Relaxed structures from a DFT study of As on N's site next to a vacancy of Ga in GaN (P63mc)

They can include metastable forms and reference structures, such as a clean host or a free molecule. Learned potentials proposed many of the starting structures, and made any amorphous part.

A periodic cell (AsGa77N77, charge -2, net moment 1 μB), relaxed in HSE06:
155
Lattice="11.1438 -2.7574 5.1846 -1.592 -8.2721 10.3692 6.3679 -5.5148 -10.3692" pbc="T T T"
N 7.983 -6.421 -8.456
Ga 6.376 -7.315 -7.846
N 9.561 -7.36 -5.85
N 6.372 -7.262 -5.947
N 12.734 -7.354 -5.827
N 4.772 -4.574 -5.842
Ga 6.371 -9.09 -5.296
Ga 9.556 -9.184 -5.178
Ga 4.782 -6.425 -5.174
Ga 7.959 -6.426 -5.172
Ga 11.134 -6.442 -5.171
N 15.913 -9.18 -3.274
N 4.632 -6.374 -3.306
N 8.107 -6.377 -3.303
N 9.649 -9.199 -3.231
N 12.772 -9.189 -3.24
N 11.189 -6.435 -3.223
N 6.369 -3.678 -3.233
N 3.179 -3.645 -3.225
As 6.37 -8.511 -3.002
Ga 11.197 -10.112 -2.586
Ga 14.347 -10.115 -2.604
Ga 12.755 -7.354 -2.587
Ga 15.919 -7.355 -2.592
Ga 9.547 -7.347 -2.606
Ga 4.786 -4.645 -2.611
Ga 7.951 -4.648 -2.607
Ga 4.675 -10.076 -2.512
Ga 8.062 -10.078 -2.512
N 14.329 -10.12 -0.666
N 6.37 -12.858 -0.638
N 4.732 -10.143 -0.558
N 8.005 -10.145 -0.557
N 11.163 -10.115 -0.631
N 3.172 -7.364 -0.639
N 9.571 -7.362 -0.637
N 12.748 -7.355 -0.633
N 4.779 -4.606 -0.647
N 7.967 -4.602 -0.641
N 11.149 -4.589 -0.634
N 3.192 -1.838 -0.649
N 6.371 -7.393 -0.463
Ga 4.766 -11.965 0.022
Ga 7.973 -11.966 0.026
Ga 11.146 -11.95 0.004
Ga 14.328 -11.942 0.007
Ga 6.369 -9.203 0.01
Ga 9.574 -9.187 0.025
Ga 12.758 -9.196 0.012
Ga 4.803 -6.468 -0.035
Ga 7.939 -6.468 -0.036
Ga 11.147 -6.436 -0.006
Ga 14.336 -6.433 0.014
Ga 3.198 -3.686 -0.024
Ga 6.37 -3.699 -0.018
Ga 9.546 -3.677 -0.013
Ga 1.604 -0.913 -0.026
N 9.555 -14.711 1.947
N 1.586 -6.431 1.949
N 3.189 -3.675 1.93
N 6.366 -3.682 1.944
N 9.552 -3.666 1.946
N 4.774 -11.962 1.966
N 7.958 -11.962 1.973
N 11.105 -11.951 1.958
N 14.231 -11.956 1.953
N 3.171 -9.185 1.982
N 6.363 -9.227 1.992
N 9.547 -9.187 1.978
N 12.697 -9.193 1.96
N 4.755 -6.43 1.964
N 7.978 -6.429 1.962
N 11.151 -6.423 1.952
Ga 6.366 -7.359 2.539
Ga 6.366 -12.871 2.6
Ga 9.536 -12.881 2.608
Ga 12.686 -12.871 2.601
Ga 4.769 -10.119 2.602
Ga 7.957 -10.119 2.603
Ga 11.133 -10.111 2.6
Ga 14.339 -10.102 2.577
Ga 12.748 -7.355 2.577
Ga 3.18 -7.341 2.602
Ga 9.556 -7.344 2.589
Ga 1.6 -4.587 2.566
Ga 4.773 -4.603 2.583
Ga 7.96 -4.602 2.574
Ga 11.149 -4.583 2.577
Ga 6.361 -1.851 2.589
Ga 3.185 -1.844 2.58
N 14.319 -15.627 4.535
N 6.369 -12.847 4.534
N 6.366 -7.355 4.526
N 9.557 -7.352 4.546
N 12.739 -7.355 4.537
N 1.598 -4.575 4.513
N 4.78 -4.593 4.54
N 7.956 -4.597 4.529
N 11.147 -4.59 4.531
N 9.545 -12.873 4.56
N 12.716 -12.87 4.558
N 1.584 -10.1 4.557
N 4.766 -10.105 4.558
N 7.965 -10.112 4.559
N 11.139 -10.115 4.555
N 3.172 -7.338 4.561
Ga 12.73 -14.706 5.186
Ga 4.773 -11.953 5.186
Ga 7.949 -11.952 5.205
Ga 11.131 -11.95 5.199
Ga 14.309 -11.943 5.212
Ga 3.179 -9.181 5.187
Ga 6.366 -9.189 5.174
Ga 9.552 -9.191 5.185
Ga 12.742 -9.196 5.175
Ga 1.588 -6.393 5.195
Ga 4.782 -6.431 5.174
Ga 7.953 -6.437 5.16
Ga 11.151 -6.432 5.165
Ga 6.369 -3.677 5.178
Ga 9.543 -3.676 5.157
N 12.746 -14.698 7.137
N 3.189 -9.181 7.14
N 6.37 -9.19 7.135
N 9.556 -9.181 7.137
N 4.792 -6.436 7.135
N 7.959 -6.436 7.114
N 11.149 -6.422 7.115
N 7.967 -11.924 7.154
N 11.141 -11.939 7.153
N 1.606 -6.399 7.152
Ga 9.543 -12.872 7.775
Ga 12.728 -12.865 7.79
Ga 1.592 -10.096 7.768
Ga 4.779 -10.124 7.769
Ga 7.964 -10.103 7.78
Ga 11.142 -10.099 7.783
Ga 6.375 -7.357 7.773
Ga 0 -7.303 7.78
Ga 3.194 -7.345 7.775
Ga 9.553 -7.341 7.751
N 4.782 -10.12 9.726
N 7.97 -10.096 9.739
N 11.144 -10.087 9.741
N 3.192 -7.364 9.73
N 6.368 -7.357 9.727
N 9.55 -7.332 9.698
Ga 11.141 -11.93 10.373
Ga 3.194 -9.201 10.362
Ga 6.367 -9.192 10.367
Ga 9.556 -9.152 10.376
N 11.143 -11.909 12.327
N 6.352 -9.195 12.323
N 9.539 -9.153 12.333
Ga 7.954 -10.101 12.953
